Relaxed point defects in Li10ZnGeSi4Te4Se12 (C2)

Each is one defect in a periodic cell, named by the atoms that it adds and removes. Nearby atoms may have rearranged, and its site needn't be the most stable one. Unless it was free, the lattice is the bulk crystal's, which may come from another functional.

Ge in place of one Se atom (Ge4Li30Se35Si12Te12Zn3, charge -1, atomic moments summing to 0.5 μB), relaxed in r2SCAN+rVV10:
96
Lattice="6.4055 -8.8722 0.0116 6.4055 8.8722 0.0116 -2.8216 0 20.2806" pbc="T T T"
Ge 6.414 -3.189 0.018
Ge 6.408 2.719 0.039
Se 8.297 -4.399 0.631
Se 1.89 -1.445 0.587
Se 8.29 1.513 0.663
Li 10.104 -2.783 1.243
Li 3.666 0.169 1.288
Li 10.091 3.133 1.314
Te 5.787 -7.468 1.967
Te 5.766 -1.54 1.993
Te 5.76 4.363 2.012
Li 7.896 6.084 2.648
Li 7.904 -5.767 2.673
Li 7.908 0.16 2.72
Se 3.327 -4.355 3.332
Se 9.785 -1.419 3.27
Se 3.358 1.533 3.338
Si 5.138 -3.178 3.897
Si 11.575 -0.226 3.893
Si 5.161 2.716 3.926
Se 6.962 -4.326 4.472
Se 0.604 -1.365 4.45
Se 7.004 1.61 4.53
Li 8.831 -2.762 5.141
Li 2.391 0.233 5.247
Li 8.887 3.153 5.273
Te 4.517 -1.561 5.803
Te 10.932 1.31 5.811
Te 4.511 4.338 5.805
Li 6.611 6.063 6.436
Li 6.458 -5.693 6.465
Li 6.623 0.175 6.532
Se 8.436 -1.399 7.139
Se 1.916 1.705 7.213
Se 8.455 4.592 7.281
Si 3.851 -3.059 7.8
Si 3.745 2.853 7.784
Si 10.183 -0.148 7.865
Se 5.555 1.571 8.328
Se 5.628 7.369 8.287
Se 5.668 -4.29 8.35
Li 1.149 -0.002 8.922
Li 7.648 -2.878 8.95
Li 7.425 3.059 9.035
Se 3.176 -1.519 9.372
Ge 9.419 1.472 9.386
Se 3.151 4.358 9.41
Zn 4.867 -6.03 10.039
Zn 4.989 -0.025 10.148
Zn 4.97 5.892 10.118
Se 6.813 -1.495 10.931
Se 0.44 1.45 10.886
Se 6.773 4.438 10.999
Li 2.433 -2.94 11.343
Li 2.379 2.986 11.395
Li 8.668 0.069 11.479
Se 4.444 -4.35 11.947
Se 4.368 7.559 11.897
Se 4.397 1.562 12
Si -0.204 -0.066 12.447
Si 6.184 -3.03 12.515
Si 6.17 2.883 12.563
Se 1.592 -1.267 13.041
Se 1.631 4.712 13.07
Se 8.003 1.758 13.161
Li 3.488 -5.642 13.82
Li 3.484 6.2 13.78
Li 3.429 0.21 13.856
Te 5.485 -1.538 14.521
Te -0.911 1.41 14.456
Te 5.444 4.374 14.536
Li 1.17 -2.699 15.039
Li 1.175 3.238 15.034
Li 7.576 0.268 15.113
Se 3.006 -4.264 15.807
Se 9.426 -1.317 15.794
Se 2.982 1.643 15.82
Si 4.846 -3.149 16.414
Si -1.545 -0.194 16.364
Si 4.82 2.757 16.433
Se 6.645 -4.35 16.972
Se 0.25 -1.389 16.95
Se 6.626 1.576 17.01
Li 2.105 -5.729 17.611
Li 2.106 0.175 17.628
Li 2.118 6.088 17.581
Te 4.246 -7.432 18.275
Te 4.236 -1.526 18.329
Te 4.223 4.383 18.34
Li -0.064 -2.78 18.984
Li 6.327 0.187 19.045
Li -0.069 3.142 19.003
Se 8.13 -1.436 19.632
Se 1.713 -4.401 19.675
Se 1.708 1.514 19.68
Ge 3.6 8.651 20.256

Ge in place of one Te atom (Ge4Li30Se36Si12Te11Zn3, charge -2), relaxed in r2SCAN+rVV10:
96
Lattice="6.4055 -8.8722 0.0116 6.4055 8.8722 0.0116 -2.8216 0 20.2806" pbc="T T T"
Ge 6.564 2.311 0.087
Ge 6.276 8.559 0.18
Se 8.197 -4.385 0.617
Se 1.841 -1.49 0.641
Se 9.565 1.38 1.107
Li 4.08 -5.318 1.345
Li 10.052 -2.829 1.295
Li 3.567 0.182 1.256
Ge 5.464 -7.593 1.925
Te 5.74 4.309 1.93
Te 5.8 -1.424 1.978
Li 7.502 -5.813 2.541
Li 8.143 0.117 2.685
Li 7.769 6.082 2.682
Se 3.182 1.629 3.285
Se 3.345 -4.214 3.37
Se 9.746 -1.651 3.478
Si 11.504 -0.28 3.771
Si 5.055 2.759 3.784
Si 5.174 -3.065 3.894
Se 6.882 1.581 4.387
Se 6.963 -4.271 4.472
Se 0.588 -1.279 4.482
Li 2.387 0.293 5.203
Li 8.741 3.181 5.152
Li 8.768 -2.778 5.396
Te 4.537 -1.488 5.839
Te 10.835 1.354 5.753
Te 4.512 4.332 5.801
Li 6.447 -5.741 6.39
Li 6.565 0.281 6.435
Li 6.523 6.157 6.402
Se 1.952 1.721 7.243
Se 8.379 4.674 7.211
Se 8.327 -1.229 7.321
Si 3.801 -3.034 7.753
Si 10.189 -0.062 7.766
Si 3.801 2.872 7.763
Se 5.589 -4.357 8.306
Se 5.592 1.56 8.338
Se 5.575 7.481 8.306
Li 1.193 0.013 8.91
Li 7.612 3 8.925
Li 7.601 -2.962 8.964
Se 3.169 -1.543 9.392
Se 9.572 1.434 9.413
Se 3.18 4.377 9.397
Zn 4.979 -5.937 10.135
Zn 4.996 -0.043 10.143
Zn 4.99 5.899 10.13
Se 6.818 -1.539 10.913
Se 0.4 1.434 10.874
Se 6.808 4.391 10.9
Li 2.376 -2.934 11.359
Li 8.789 0.029 11.374
Li 2.385 2.971 11.356
Se 4.397 -4.347 11.972
Se 4.407 1.556 11.966
Se 4.398 7.48 11.963
Si 6.192 -3.042 12.532
Si -0.23 -0.06 12.506
Si 6.189 2.885 12.529
Se 1.609 -1.227 13.03
Se 8.031 1.727 13.061
Se 1.614 4.656 13.056
Li 3.465 0.224 13.847
Li 3.496 6.11 13.84
Li 3.452 -5.648 13.883
Te 5.495 -1.544 14.49
Te -0.943 1.419 14.478
Te 5.497 4.326 14.526
Li 1.163 -2.672 15.039
Li 7.582 0.293 15.082
Li 1.176 3.207 15.079
Se 9.382 -1.314 15.746
Se 3 -4.212 15.835
Se 3.003 1.616 15.792
Si 4.859 -3.118 16.444
Si -1.617 -0.19 16.416
Si 4.839 2.72 16.48
Se 0.197 -1.389 16.913
Se 6.623 -4.361 16.983
Se 6.637 1.502 17.021
Li 2.221 5.971 17.517
Li 2.111 -5.767 17.642
Li 2.033 0.189 17.639
Te 4.143 -7.53 18.345
Te 4.302 -1.408 18.309
Te 4.232 4.27 18.349
Li -0.228 -2.724 18.959
Li -0.17 3.083 19.012
Li 6.589 0.16 19.223
Se 1.692 -4.208 19.54
Se 8.187 -1.702 19.593
Se 1.599 1.491 19.65
Ge 3.581 -3.081 20.243

Ge in place of one Te atom (Ge4Li30Se36Si12Te11Zn3, charge -1, atomic moments summing to 0.6 μB), loosely relaxed in r2SCAN+rVV10:
96
Lattice="6.4055 -8.8722 0.0116 6.4055 8.8722 0.0116 -2.8216 0 20.2806" pbc="T T T"
Ge 6.239 8.628 0.135
Ge 6.693 2.619 0.15
Se 8.21 -4.456 0.618
Se 1.82 -1.388 0.664
Se 9.217 1.35 0.992
Li 9.97 -2.773 1.225
Li 3.862 -5.34 1.304
Li 3.627 0.185 1.321
Ge 5.275 -7.545 1.859
Te 5.774 -1.514 1.984
Te 5.757 4.398 1.98
Li 7.475 -5.813 2.558
Li 8.046 0.024 2.744
Li 7.821 6.169 2.717
Se 3.184 1.667 3.275
Se 3.294 -4.255 3.391
Se 9.738 -1.699 3.455
Si 11.421 -0.234 3.747
Si 5.042 2.785 3.828
Si 5.145 -3.128 3.908
Se 0.555 -1.154 4.427
Se 6.871 1.607 4.385
Se 6.936 -4.324 4.488
Li 2.409 0.328 5.209
Li 8.7 3.198 5.215
Li 8.735 -2.806 5.403
Te 10.771 1.355 5.743
Te 4.519 -1.517 5.817
Te 4.511 4.346 5.825
Li 6.536 6.221 6.344
Li 6.42 -5.783 6.411
Li 6.543 0.277 6.429
Se 1.956 1.719 7.244
Se 8.34 4.709 7.225
Se 8.305 -1.24 7.308
Si 3.785 -3.031 7.765
Si 10.164 -0.076 7.767
Si 3.797 2.868 7.788
Se 5.569 -4.364 8.298
Se 5.588 1.555 8.341
Se 5.561 7.479 8.281
Li 1.182 0.005 8.908
Li 7.603 3.001 8.923
Li 7.583 -2.969 8.964
Se 3.166 -1.535 9.396
Se 9.562 1.434 9.402
Se 3.174 4.381 9.403
Zn 4.977 -5.945 10.132
Zn 4.999 5.892 10.117
Zn 4.994 -0.047 10.151
Se 6.813 -1.543 10.917
Se 0.4 1.428 10.869
Se 6.806 4.382 10.908
Li 2.38 -2.942 11.357
Li 8.791 0.019 11.361
Li 2.384 2.962 11.354
Se 4.409 7.475 11.949
Se 4.401 -4.356 11.97
Se 4.402 1.547 11.981
Si 6.195 -3.054 12.529
Si -0.219 -0.072 12.497
Si 6.191 2.868 12.524
Se 1.624 -1.227 13.03
Se 1.628 4.659 13.049
Se 8.031 1.711 13.057
Li 3.496 6.126 13.831
Li 3.456 -5.671 13.866
Li 3.471 0.223 13.882
Te 5.51 -1.572 14.515
Te -0.924 1.42 14.472
Te 5.51 4.342 14.521
Li 1.191 -2.677 15.034
Li 1.192 3.2 15.044
Li 7.601 0.273 15.07
Se 3.012 -4.247 15.825
Se 9.428 -1.31 15.771
Se 3.024 1.646 15.834
Si 4.88 -3.18 16.436
Si -1.563 -0.183 16.41
Si 4.891 2.723 16.455
Se 0.258 -1.371 16.925
Se 6.65 -4.42 16.989
Se 6.673 1.502 17.017
Li 2.199 5.97 17.485
Li 2.165 -5.79 17.626
Li 2.129 0.167 17.644
Te 4.307 -1.493 18.311
Te 4.331 4.332 18.349
Te 4.244 -7.5 18.352
Li -0.144 -2.625 19.013
Li 6.532 0.084 19.126
Li 0.035 3.033 19.065
Se 1.675 -4.253 19.533
Se 8.197 -1.691 19.562
Se 1.929 1.421 19.768
Ge 3.582 -3.158 20.245

Ge in place of one Li atom (Ge4Li29Se36Si12Te12Zn3, charge +3), loosely relaxed in r2SCAN+rVV10:
96
Lattice="6.4055 -8.8722 0.0116 6.4055 8.8722 0.0116 -2.8216 0 20.2806" pbc="T T T"
Ge 6.561 -3.174 0.035
Ge 6.486 3.005 0.011
Se 8.383 -4.444 0.622
Se 1.866 -1.334 0.631
Se 8.498 1.733 0.725
Li 10.1 -2.735 1.301
Li 3.669 0.279 1.268
Ge 10.341 3.119 1.347
Te 5.761 -1.55 1.944
Te 5.865 -7.412 2.028
Te 5.76 4.452 2.06
Li 7.819 6.176 2.647
Li 8.07 -5.639 2.744
Li 7.894 0.163 2.707
Se 3.383 -4.382 3.234
Se 9.723 -1.389 3.35
Se 3.368 1.53 3.336
Si 5.286 -3.136 3.897
Si 5.146 2.741 3.942
Si 11.456 -0.198 4.038
Se 0.581 -1.209 4.432
Se 7.037 -4.315 4.521
Se 6.98 1.592 4.465
Li 8.858 -2.7 5.338
Li 2.4 0.332 5.29
Li 8.776 3.095 5.289
Te 4.423 -1.642 5.734
Te 4.527 4.337 5.827
Te 10.887 1.419 5.889
Li 6.484 0.187 6.446
Li 6.54 6.192 6.447
Li 6.543 -5.696 6.528
Se 8.344 4.638 7.17
Se 8.325 -1.26 7.275
Se 1.956 1.702 7.266
Si 3.767 -3.119 7.805
Si 3.79 2.841 7.837
Si 10.146 -0.118 7.879
Se 5.57 1.513 8.323
Se 5.55 7.461 8.332
Se 5.56 -4.385 8.359
Li 1.15 0.007 8.95
Li 7.559 2.969 8.916
Li 7.572 -2.954 8.994
Se 3.144 -1.552 9.33
Se 9.531 1.426 9.433
Se 3.167 4.378 9.396
Zn 4.958 -5.982 10.209
Zn 4.97 -0.074 10.158
Zn 4.99 5.85 10.172
Se 6.774 -1.543 10.937
Se 0.391 1.424 10.894
Se 6.81 4.361 10.896
Li 2.372 -2.949 11.333
Li 8.764 -0.009 11.397
Li 2.375 2.961 11.362
Se 4.356 -4.377 12.002
Se 4.379 1.531 11.965
Se 4.384 7.452 11.964
Si 6.159 -3.081 12.512
Si -0.226 -0.117 12.467
Si 6.179 2.831 12.481
Se 1.615 -1.253 13.019
Se 1.601 4.665 13.036
Se 8.006 1.694 13.069
Li 3.429 6.14 13.841
Li 3.387 -5.677 13.895
Li 3.432 0.222 13.852
Te -0.946 1.387 14.442
Te 5.441 -1.616 14.528
Te 5.476 4.352 14.467
Li 1.167 -2.692 14.993
Li 7.537 0.227 15.02
Li 1.12 3.228 14.983
Se 9.389 -1.312 15.833
Se 2.935 1.685 15.792
Se 2.917 -4.286 15.914
Si -1.547 -0.226 16.318
Si 4.809 2.749 16.334
Si 4.829 -3.24 16.4
Se 0.25 -1.404 16.947
Se 6.614 -4.435 16.992
Se 6.536 1.481 16.973
Li 2.08 -5.964 17.523
Li 2.08 0.202 17.542
Li 2.017 6.091 17.558
Te 4.272 4.487 18.246
Te 4.32 -7.41 18.265
Te 4.186 -1.575 18.317
Li -0.104 -2.688 19.016
Li 6.28 0.18 19.02
Li 0.125 3.017 19.025
Se 1.745 -4.476 19.702
Se 8.074 -1.405 19.662
Se 2.063 1.44 19.753
Ge 3.584 8.649 20.108

Ge in place of one Li atom (Ge4Li29Se36Si12Te12Zn3, charge +1), loosely relaxed in r2SCAN+rVV10:
96
Lattice="6.4055 -8.8722 0.0116 6.4055 8.8722 0.0116 -2.8216 0 20.2806" pbc="T T T"
Se 8.217 -4.376 0.649
Se 1.848 -1.427 0.638
Se 8.25 1.49 0.616
Li 3.659 0.162 1.197
Li 10.107 -2.788 1.338
Li 9.902 3.242 1.266
Te 5.622 -7.409 1.937
Te 5.741 -1.49 1.945
Te 5.724 4.298 2.003
Ge 7.951 -5.869 2.705
Li 7.918 0.185 2.708
Li 7.801 6.064 2.665
Se 3.298 -4.324 3.346
Se 9.803 -1.372 3.34
Se 3.756 1.15 3.476
Si 5.054 -3.071 3.853
Si 11.587 -0.183 3.951
Si 5.34 2.645 3.951
Se 6.937 -4.222 4.435
Se 0.643 -1.272 4.452
Se 7.252 1.69 4.563
Li 8.896 -2.696 5.248
Li 2.451 0.205 5.39
Li 8.964 3.293 5.366
Te 4.536 4.287 5.764
Te 4.561 -1.574 5.869
Te 10.98 1.399 5.859
Li 6.539 6.143 6.416
Li 6.567 -5.657 6.465
Li 6.619 0.241 6.455
Se 8.416 -1.279 7.244
Se 1.968 1.734 7.258
Se 8.376 4.7 7.297
Si 3.82 -3.054 7.844
Si 10.236 -0.117 7.823
Si 3.825 2.859 7.804
Se 5.607 1.541 8.325
Se 5.626 7.452 8.326
Se 5.61 -4.374 8.351
Li 1.206 0.021 8.95
Li 7.614 -2.937 8.967
Li 7.606 2.97 8.956
Se 3.197 -1.51 9.412
Se 9.586 1.411 9.395
Se 3.197 4.388 9.383
Zn 4.997 -5.972 10.167
Zn 5.018 -0.031 10.174
Zn 5.015 5.873 10.158
Se 6.824 -1.535 10.919
Se 0.409 1.42 10.905
Se 6.819 4.377 10.913
Li 2.378 -2.936 11.357
Li 8.791 0.018 11.373
Li 2.382 2.982 11.351
Se 4.385 -4.362 11.962
Se 4.391 1.562 11.967
Se 4.393 7.466 11.963
Si 6.18 -3.061 12.507
Si -0.222 -0.1 12.501
Si 6.183 2.866 12.516
Se 1.608 -1.255 13.05
Se 8.014 1.706 13.054
Se 1.6 4.652 13.053
Li 3.438 -5.688 13.838
Li 3.441 0.226 13.837
Li 3.434 6.138 13.835
Te 5.461 -1.573 14.484
Te -0.944 1.393 14.479
Te 5.459 4.355 14.494
Li 1.153 -2.698 15.033
Li 7.56 0.256 15.032
Li 1.148 3.23 15.06
Se 2.969 -4.28 15.803
Se 9.369 -1.326 15.815
Se 2.967 1.638 15.794
Si 4.814 -3.173 16.389
Si -1.588 -0.227 16.366
Si 4.817 2.737 16.386
Se 6.604 -4.361 17.002
Se 0.204 -1.415 16.956
Se 6.612 1.539 16.953
Li 2.048 -5.747 17.58
Li 2.064 0.165 17.577
Li 2.076 6.08 17.605
Te 4.193 -7.447 18.284
Te 4.219 -1.522 18.291
Te 4.209 4.37 18.306
Li -0.128 -2.767 18.998
Li 6.32 0.182 18.997
Li -0.126 3.113 19.002
Se 1.658 -4.404 19.646
Se 1.662 1.516 19.631
Se 8.086 -1.45 19.699
Ge 3.578 8.631 20.23
Ge 3.486 -3.134 20.251
Ge 3.556 2.702 20.256

Ge in place of one Li atom (Ge4Li29Se36Si12Te12Zn3, charge +2, atomic moments summing to 0.7 μB), relaxed in r2SCAN+rVV10:
96
Lattice="6.4055 -8.8722 0.0116 6.4055 8.8722 0.0116 -2.8216 0 20.2806" pbc="T T T"
Ge 6.51 -3.148 0.036
Se 8.345 -4.41 0.62
Se 1.907 -1.419 0.607
Se 8.302 1.555 0.632
Li 10.113 -2.764 1.303
Li 3.657 0.225 1.289
Ge 10.248 3.06 1.364
Te 5.768 -1.514 1.971
Te 5.774 4.394 2.019
Te 5.993 -7.485 2.053
Li 7.832 6.146 2.645
Li 7.903 0.162 2.724
Li 8.092 -5.62 2.751
Se 3.35 -4.292 3.332
Se 9.771 -1.38 3.326
Se 3.391 1.532 3.352
Si 5.241 -3.103 3.922
Si 5.178 2.738 3.936
Si 11.549 -0.229 3.995
Se 7.014 -4.285 4.515
Se 0.608 -1.321 4.493
Se 7.029 1.625 4.493
Li 8.859 -2.688 5.279
Li 2.409 0.281 5.277
Li 8.847 3.146 5.29
Te 4.49 -1.572 5.805
Te 4.526 4.34 5.819
Te 10.941 1.394 5.857
Li 6.549 -5.678 6.51
Li 6.545 0.229 6.471
Li 6.535 6.136 6.495
Se 8.365 -1.263 7.25
Se 1.959 1.7 7.247
Se 8.381 4.642 7.208
Si 3.79 -3.082 7.814
Si 10.184 -0.114 7.843
Si 3.788 2.85 7.815
Se 5.573 1.537 8.332
Se 5.574 7.461 8.349
Se 5.58 -4.367 8.36
Li 1.168 0.019 8.944
Li 7.575 2.974 8.933
Li 7.589 -2.936 8.969
Se 3.148 -1.543 9.368
Se 9.55 1.423 9.406
Se 3.16 4.378 9.39
Zn 4.963 -5.967 10.186
Zn 4.967 -0.052 10.158
Zn 4.98 5.857 10.173
Se 6.779 -1.532 10.918
Se 0.382 1.425 10.895
Se 6.798 4.369 10.903
Li 2.36 -2.95 11.343
Li 8.764 0.006 11.375
Li 2.363 2.964 11.352
Se 4.357 -4.369 11.991
Se 4.369 1.542 11.969
Se 4.369 7.458 11.973
Si 6.159 -3.065 12.5
Si -0.241 -0.107 12.477
Si 6.165 2.846 12.492
Se 1.598 -1.251 13.021
Se 1.592 4.665 13.029
Se 7.998 1.703 13.056
Li 3.42 0.221 13.847
Li 3.417 6.136 13.85
Li 3.398 -5.68 13.88
Te 5.441 -1.586 14.497
Te -0.956 1.384 14.461
Te 5.459 4.346 14.478
Li 1.16 -2.704 14.993
Li 7.55 0.237 15.018
Li 1.13 3.224 14.997
Se 9.375 -1.321 15.834
Se 2.945 1.66 15.798
Se 2.945 -4.275 15.878
Si -1.568 -0.231 16.344
Si 4.829 -3.193 16.394
Si 4.808 2.742 16.359
Se 0.232 -1.418 16.932
Se 6.627 -4.377 16.966
Se 6.581 1.516 16.95
Li 2.088 -5.877 17.566
Li 2.065 0.182 17.566
Li 2.054 6.096 17.604
Te 4.279 -7.437 18.283
Te 4.199 -1.533 18.315
Te 4.24 4.421 18.279
Li -0.103 -2.751 18.976
Li 6.328 0.168 18.978
Li -0.009 3.105 18.986
Se 1.738 -4.418 19.683
Se 8.104 -1.412 19.691
Se 1.795 1.485 19.689
Ge 3.623 8.622 20.181
Ge 3.562 2.853 20.26

Ge in place of one Zn atom (Ge4Li30Se36Si12Te12Zn2, charge +2), relaxed in r2SCAN+rVV10:
96
Lattice="6.4055 -8.8722 0.0116 6.4055 8.8722 0.0116 -2.8216 0 20.2806" pbc="T T T"
Ge 6.406 -3.228 0.01
Ge 6.405 2.691 0.01
Se 8.286 -4.42 0.641
Se 1.891 -1.464 0.602
Se 8.294 1.498 0.617
Li 10.051 -2.787 1.325
Li 3.653 0.165 1.3
Li 10.064 3.126 1.29
Te 5.78 -7.46 1.975
Te 5.778 -1.547 1.991
Te 5.769 4.373 1.979
Li 7.923 -5.756 2.71
Li 7.929 0.146 2.661
Li 7.929 6.06 2.668
Se 3.404 -4.382 3.359
Se 9.786 -1.421 3.402
Se 3.37 1.523 3.364
Si 5.209 -3.193 3.883
Si 11.612 -0.235 3.867
Si 5.175 2.731 3.86
Se 7.069 -4.25 4.545
Se 0.642 -1.325 4.482
Se 7.024 1.629 4.468
Li 8.808 3.211 5.233
Li 2.452 0.245 5.275
Li 8.839 -2.63 5.355
Te 10.962 1.418 5.779
Te 4.538 4.338 5.799
Te 4.602 -1.599 5.86
Li 6.623 -5.78 6.396
Li 6.575 0.282 6.434
Li 6.545 6.13 6.422
Se 2.022 1.683 7.288
Se 8.38 4.641 7.259
Se 8.42 -1.1 7.41
Si 10.356 -0.056 7.746
Si 3.752 -3.025 7.785
Si 3.852 2.873 7.771
Se 5.619 -4.412 8.338
Se 5.63 1.551 8.339
Se 5.673 7.491 8.354
Li 1.275 0.004 8.933
Li 7.697 -2.941 8.958
Li 7.543 3.046 8.982
Se 3.2 -1.567 9.442
Se 9.638 1.51 9.416
Se 3.209 4.401 9.367
Ge 4.994 -5.892 10.153
Zn 4.994 -0.002 10.152
Zn 4.994 5.895 10.152
Se 6.789 -1.567 10.86
Se 0.35 1.511 10.885
Se 6.78 4.402 10.937
Li 2.296 -2.944 11.344
Li 2.447 3.044 11.321
Li 8.716 0.004 11.368
Se 4.37 -4.414 11.969
Se 4.359 1.55 11.965
Se 4.317 7.49 11.952
Si 6.237 -3.025 12.517
Si 6.138 2.873 12.532
Si -0.365 -0.056 12.556
Se 1.571 -1.099 12.89
Se 7.968 1.683 13.014
Se 1.61 4.642 13.043
Li 3.367 -5.784 13.909
Li 3.415 0.283 13.871
Li 3.446 6.131 13.883
Te 5.387 -1.6 14.443
Te -0.972 1.416 14.524
Te 5.451 4.338 14.505
Li 1.151 -2.629 14.947
Li 7.537 0.246 15.029
Li 1.181 3.213 15.07
Se 2.919 -4.25 15.757
Se 9.345 -1.325 15.822
Se 2.963 1.629 15.837
Si 4.779 -3.194 16.419
Si -1.622 -0.237 16.435
Si 4.814 2.73 16.442
Se 6.584 -4.383 16.944
Se 0.204 -1.423 16.902
Se 6.618 1.522 16.94
Li 2.066 -5.756 17.595
Li 2.06 0.146 17.645
Li 2.061 6.06 17.636
Te 4.212 -7.459 18.324
Te 4.212 -1.546 18.31
Te 4.221 4.373 18.323
Li -0.062 -2.786 18.98
Li 6.335 0.165 19.006
Li -0.075 3.126 19.014
Se 1.701 -4.419 19.662
Se 8.096 -1.464 19.702
Se 1.693 1.498 19.688
Ge 3.584 8.597 20.29

Ge in place of one Zn atom (Ge4Li30Se36Si12Te12Zn2, charge +1, atomic moments summing to 0.7 μB), relaxed in r2SCAN+rVV10:
96
Lattice="6.4055 -8.8722 0.0116 6.4055 8.8722 0.0116 -2.8216 0 20.2806" pbc="T T T"
Ge 6.405 2.699 0.011
Ge 6.405 8.607 0.012
Se 8.287 -4.415 0.63
Se 1.885 -1.459 0.618
Se 8.291 1.503 0.624
Li 10.065 -2.794 1.302
Li 3.656 0.169 1.291
Li 10.068 3.122 1.297
Te 5.773 -7.461 1.981
Te 5.773 -1.539 1.97
Te 5.77 4.377 1.979
Li 7.907 -5.751 2.687
Li 7.914 0.155 2.673
Li 7.912 6.068 2.681
Se 3.376 -4.371 3.338
Se 3.366 1.549 3.337
Se 9.775 -1.417 3.352
Si 5.174 -3.169 3.864
Si 11.584 -0.229 3.879
Si 5.175 2.739 3.873
Se 7.017 -4.264 4.496
Se 0.617 -1.322 4.48
Se 7.023 1.637 4.48
Li 2.402 0.287 5.242
Li 8.821 3.225 5.246
Li 8.841 -2.704 5.259
Te 4.532 -1.53 5.771
Te 10.924 1.39 5.797
Te 4.531 4.344 5.798
Li 6.56 -5.722 6.409
Li 6.557 0.248 6.437
Li 6.541 6.135 6.436
Se 8.393 4.679 7.244
Se 8.382 -1.244 7.258
Se 1.978 1.716 7.261
Si 3.776 -2.968 7.74
Si 10.247 -0.122 7.738
Si 3.82 2.877 7.777
Se 5.622 -4.269 8.251
Se 5.608 1.562 8.324
Se 5.611 7.462 8.336
Li 1.219 0.007 8.903
Li 7.574 3.024 8.938
Li 7.661 -2.908 8.98
Se 3.186 -1.508 9.394
Se 9.542 1.388 9.373
Se 3.18 4.386 9.387
Ge 5.02 -5.921 10.14
Zn 4.994 0.006 10.151
Zn 4.993 5.866 10.152
Se 6.8 -1.512 10.907
Se 6.805 4.383 10.914
Se 0.465 1.364 10.952
Li 2.329 -2.916 11.314
Li 8.773 0.003 11.402
Li 2.421 3.02 11.362
Se 4.362 -4.297 12.028
Se 4.381 1.558 11.981
Se 4.379 7.453 11.974
Si 6.206 -2.984 12.549
Si 6.169 2.874 12.525
Si -0.25 -0.142 12.576
Se 8.009 1.712 13.043
Se 1.613 -1.268 13.056
Se 1.591 4.67 13.052
Li 3.433 -5.732 13.892
Li 3.43 0.241 13.867
Li 3.441 6.128 13.872
Te 5.453 -1.545 14.519
Te -0.933 1.378 14.51
Te 5.457 4.341 14.505
Li 1.15 -2.717 15.056
Li 7.582 0.28 15.058
Li 1.167 3.221 15.056
Se 2.975 -4.276 15.808
Se 9.369 -1.325 15.826
Se 2.965 1.634 15.823
Si 4.816 -3.176 16.436
Si -1.597 -0.234 16.429
Si 4.813 2.736 16.43
Se 6.616 -4.374 16.966
Se 0.213 -1.422 16.956
Se 6.621 1.543 16.964
Li 2.08 -5.757 17.62
Li 2.073 0.154 17.631
Li 2.077 6.067 17.627
Te 4.216 -7.461 18.324
Te 4.217 -1.539 18.323
Te 4.219 4.376 18.324
Li -0.078 -2.796 19.007
Li 6.332 0.167 19.014
Li -0.08 3.122 19.008
Se 1.7 -4.416 19.673
Se 8.102 -1.459 19.689
Se 1.697 1.502 19.679
Ge 3.584 -3.217 20.287

Ge in place of one Si atom (Ge4Li30Se36Si11Te12Zn3, charge -2), relaxed in r2SCAN+rVV10:
96
Lattice="6.4055 -8.8722 0.0116 6.4055 8.8722 0.0116 -2.8216 0 20.2806" pbc="T T T"
Ge 6.391 8.652 0.031
Se 8.285 -4.414 0.553
Se 1.88 -1.42 0.634
Se 8.268 1.477 0.629
Li 10.037 -2.834 1.283
Li 3.69 0.184 1.334
Li 10.038 3.165 1.268
Te 5.75 -7.42 2.006
Te 5.796 4.41 1.975
Te 5.689 -1.503 2.217
Li 7.876 -5.623 2.623
Li 7.826 0.189 2.73
Li 7.952 6.094 2.711
Se 9.741 -1.387 3.317
Se 3.313 1.674 3.294
Se 3.347 -4.411 3.382
Si 5.131 -3.179 3.944
Si 11.539 -0.198 3.899
Si 5.144 2.802 3.88
Se 6.969 -4.32 4.534
Se 0.575 -1.306 4.49
Se 6.999 1.727 4.516
Li 8.762 -2.69 5.207
Li 2.449 0.275 5.165
Li 8.774 3.31 5.358
Te 4.522 -1.531 5.715
Te 10.889 1.4 5.827
Te 4.471 4.381 5.805
Li 6.527 0.212 6.397
Li 6.519 6.12 6.445
Li 6.545 -5.745 6.477
Se 8.369 -1.265 7.229
Se 2.005 1.656 7.229
Se 8.241 4.641 7.367
Si 10.2 -0.111 7.79
Si 3.822 2.845 7.765
Ge 3.781 -2.975 7.892
Se 5.591 1.515 8.322
Se 5.597 7.467 8.325
Se 5.662 -4.493 8.386
Li 7.622 -3.026 8.875
Li 1.201 0.024 8.958
Li 7.604 2.903 8.978
Se 9.591 1.375 9.425
Se 3.217 4.357 9.385
Se 3.057 -1.455 9.692
Zn 5.037 -6.019 10.148
Zn 5.033 5.865 10.143
Zn 4.945 -0.035 10.17
Se 6.827 -1.54 10.768
Se 6.847 4.371 10.918
Se 0.425 1.364 10.964
Li 2.401 2.934 11.311
Li 8.782 -0.031 11.366
Li 2.396 -2.981 11.528
Se 4.445 -4.407 11.949
Se 4.421 1.579 11.991
Se 4.409 7.436 11.985
Si 6.232 -3.05 12.389
Si 6.206 2.883 12.533
Si -0.21 -0.138 12.566
Se 1.673 4.678 12.933
Se 8.029 1.69 13.053
Se 1.588 -1.293 13.205
Li 3.484 -5.727 13.807
Li 3.489 0.195 13.845
Li 3.455 6.132 13.869
Te 5.536 -1.595 14.36
Te -0.933 1.379 14.508
Te 5.507 4.392 14.502
Li 1.184 3.255 14.934
Li 7.561 0.26 15.059
Li 1.179 -2.713 15.203
Se 3.038 -4.307 15.726
Se 2.993 1.691 15.735
Se 9.391 -1.32 15.836
Si 4.88 -3.153 16.288
Si -1.584 -0.201 16.446
Si 4.834 2.778 16.391
Se 6.666 -4.375 16.869
Se 6.658 1.62 16.94
Se 0.214 -1.374 17.051
Li 2.1 -5.658 17.609
Li 2.158 0.191 17.551
Li 2.045 6.095 17.634
Te 4.295 -1.499 18.034
Te 4.204 -7.419 18.318
Te 4.191 4.382 18.302
Li 6.29 0.182 18.95
Li -0.046 3.152 18.964
Li -0.085 -2.846 19.058
Se 1.712 -4.419 19.664
Se 8.083 -1.421 19.698
Se 1.715 1.471 19.651
Ge 3.583 -3.025 20.265
Ge 3.576 2.7 20.288
